Relaxed structures: P4/mmm MnPt(101) on Cmc21 Zn2PN3(100)

2 cells of MnPt(101) on 2 of Zn2PN3(100), with [1-1-1] along [010]; the film is strained by +4.0% and −1.4% in the plane and −1.5% along its normal. The learned potential PET-MAD placed the film on the substrate, for up to three pairs of terminations. DFT then relaxed up to 6 Å on each side of the interface, with the rest of the substrate held and the rest of the film rigid, and the same atoms of each slab alone.

The interface (24 Mn, 48 N, 16 P, 24 Pt and 32 Zn atoms), relaxed in r2SCAN+rVV10:
144
Lattice="0 5.4378 0 -9.8398 0 0 0 0 43.2" pbc="T T F"
N -7.852 1.644 6.602
N -2.932 1.644 6.602
N -5.393 3.795 6.603
N -0.473 3.795 6.603
Zn -9.748 1.952 6.688
Zn -4.828 1.952 6.688
Zn -7.286 3.486 6.69
Zn -2.366 3.486 6.69
N -5.73 0.652 7.971
N -0.81 0.652 7.971
P -7.446 0.882 7.952
P -2.526 0.882 7.952
P -4.986 4.558 7.953
P -0.066 4.558 7.953
N -8.19 4.788 7.973
N -3.27 4.788 7.973
N -7.843 1.648 9.33
N -2.923 1.648 9.33
N -5.383 3.79 9.33
N -0.463 3.79 9.33
Zn -9.835 1.855 9.554
Zn -4.915 1.855 9.554
Zn -7.375 3.583 9.553
Zn -2.455 3.583 9.553
Zn -7.383 0.866 11.103
Zn -2.463 0.866 11.103
Zn -4.925 4.571 11.103
Zn -0.005 4.571 11.103
N -5.39 1.066 11.307
N -0.47 1.066 11.307
N -7.85 4.371 11.307
N -2.93 4.371 11.307
P -4.982 1.851 12.651
P -0.062 1.851 12.651
N -8.201 2.075 12.651
N -3.281 2.075 12.651
N -5.741 3.363 12.651
N -0.821 3.363 12.651
P -7.442 3.587 12.651
P -2.522 3.587 12.651
N -5.39 1.066 13.995
N -0.47 1.066 13.995
N -7.85 4.371 13.995
N -2.93 4.371 13.995
Zn -7.38 0.866 14.185
Zn -2.46 0.866 14.185
Zn -4.92 4.572 14.185
Zn -0.001 4.572 14.185
Zn -4.92 1.853 15.771
Zn -0.001 1.853 15.771
Zn -7.38 3.584 15.771
Zn -2.46 3.584 15.771
N -7.85 1.653 15.961
N -2.93 1.653 15.961
N -5.39 3.785 15.961
N -0.47 3.785 15.961
N -5.741 0.644 17.305
N -0.821 0.644 17.305
P -7.442 0.868 17.305
P -2.522 0.868 17.305
P -4.982 4.57 17.305
P -0.062 4.57 17.305
N -8.201 4.794 17.305
N -3.281 4.794 17.305
N -7.85 1.66 18.649
N -2.935 1.651 18.652
N -5.391 3.781 18.651
N -0.473 3.785 18.65
Zn -9.838 1.861 18.829
Zn -7.38 3.589 18.841
Zn -2.463 3.576 18.83
Zn -4.925 1.85 18.852
Zn -7.383 0.881 20.425
Zn -2.469 0.853 20.422
Zn -4.921 4.56 20.431
Zn -0.008 4.594 20.41
N -5.393 1.051 20.624
N -0.479 1.092 20.598
N -7.855 4.391 20.604
N -2.93 4.352 20.597
P -4.995 1.818 21.991
P -0.073 1.86 21.963
N -8.217 2.114 21.962
N -3.29 2.062 21.974
N -5.76 3.34 21.957
N -0.827 3.376 21.968
P -7.45 3.629 21.969
P -2.538 3.588 21.968
N -2.988 4.413 23.248
N -5.392 0.994 23.313
N -0.519 1.031 23.252
N -7.854 4.482 23.276
Zn -2.472 0.854 23.43
Zn 0.001 4.581 23.388
Zn -7.409 1.012 23.458
Zn -4.963 4.445 23.499
Mn -7.681 4.571 25.35
Mn -5.275 0.869 25.379
Pt -0.262 0.628 25.56
Pt -2.74 4.71 25.556
Mn -2.845 2.062 25.741
Mn -0.354 3.296 25.706
Pt -7.734 1.997 25.754
Pt -5.262 3.456 25.772
Pt -6.727 0.449 27.783
Mn -1.845 0.488 27.754
Mn -9.271 1.842 27.85
Pt -9.207 4.588 27.782
Mn -4.267 4.628 27.81
Pt -4.326 1.854 27.873
Mn -6.79 3.218 27.87
Pt -1.863 3.226 27.87
Mn -8.294 0.376 30.023
Pt -3.371 0.364 30.05
Mn -5.865 1.712 30.041
Pt -0.943 1.736 30.042
Pt -8.325 3.102 30.036
Pt -5.834 4.441 30.044
Mn -0.916 4.469 30.037
Mn -3.403 3.09 30.058
Mn -4.924 0.247 32.254
Pt -0.004 0.247 32.254
Pt -7.384 1.606 32.254
Mn -2.464 1.606 32.254
Pt -4.924 2.965 32.254
Mn -0.004 2.965 32.254
Mn -7.384 4.325 32.254
Pt -2.464 4.325 32.254
Pt -6.462 0.077 34.456
Mn -1.542 0.077 34.456
Mn -8.922 1.437 34.456
Pt -4.002 1.437 34.456
Mn -6.462 2.796 34.456
Pt -1.542 2.796 34.456
Pt -8.922 4.155 34.456
Mn -4.002 4.155 34.456
Mn -5.54 1.267 36.657
Pt -0.62 1.267 36.657
Pt -8 2.627 36.657
Mn -3.08 2.627 36.657
Pt -5.54 3.986 36.657
Mn -0.62 3.986 36.657
Mn -8 5.346 36.657
Pt -3.08 5.346 36.657

The strained slab of P4/mmm MnPt(101) alone (24 Mn and 24 Pt atoms), relaxed in r2SCAN+rVV10:
48
Lattice="0 5.4378 0 -9.8398 0 0 0 0 25.6" pbc="T T F"
Mn -5.717 0.692 7.208
Mn -3.257 2.051 7.208
Mn -0.797 3.411 7.208
Mn -8.177 4.77 7.208
Pt -0.815 0.715 7.326
Pt -8.195 2.074 7.326
Pt -5.735 3.434 7.326
Pt -3.275 4.793 7.326
Pt -7.205 0.472 9.483
Mn -2.297 0.487 9.459
Mn -9.677 1.847 9.459
Pt -4.745 1.832 9.483
Mn -7.217 3.206 9.459
Pt -2.285 3.191 9.483
Pt -9.665 4.551 9.483
Mn -4.757 4.566 9.459
Mn -8.765 0.36 11.684
Pt -3.845 0.358 11.697
Mn -6.305 1.72 11.684
Pt -1.385 1.717 11.697
Pt -8.765 3.076 11.697
Mn -3.845 3.079 11.684
Pt -6.305 4.436 11.697
Mn -1.385 4.439 11.684
Mn -5.383 0.215 13.901
Pt -0.463 0.215 13.901
Pt -7.843 1.575 13.901
Mn -2.923 1.575 13.901
Pt -5.383 2.934 13.901
Mn -0.463 2.934 13.901
Mn -7.843 4.293 13.901
Pt -2.923 4.293 13.901
Pt -6.921 0.046 16.102
Mn -2.001 0.046 16.102
Mn -9.381 1.405 16.102
Pt -4.461 1.405 16.102
Mn -6.921 2.765 16.102
Pt -2.001 2.765 16.102
Pt -9.381 4.124 16.102
Mn -4.461 4.124 16.102
Mn -5.999 1.236 18.304
Pt -1.079 1.236 18.304
Pt -8.459 2.595 18.304
Mn -3.539 2.595 18.304
Pt -5.999 3.955 18.304
Mn -1.079 3.955 18.304
Mn -8.459 5.314 18.304
Pt -3.539 5.314 18.304
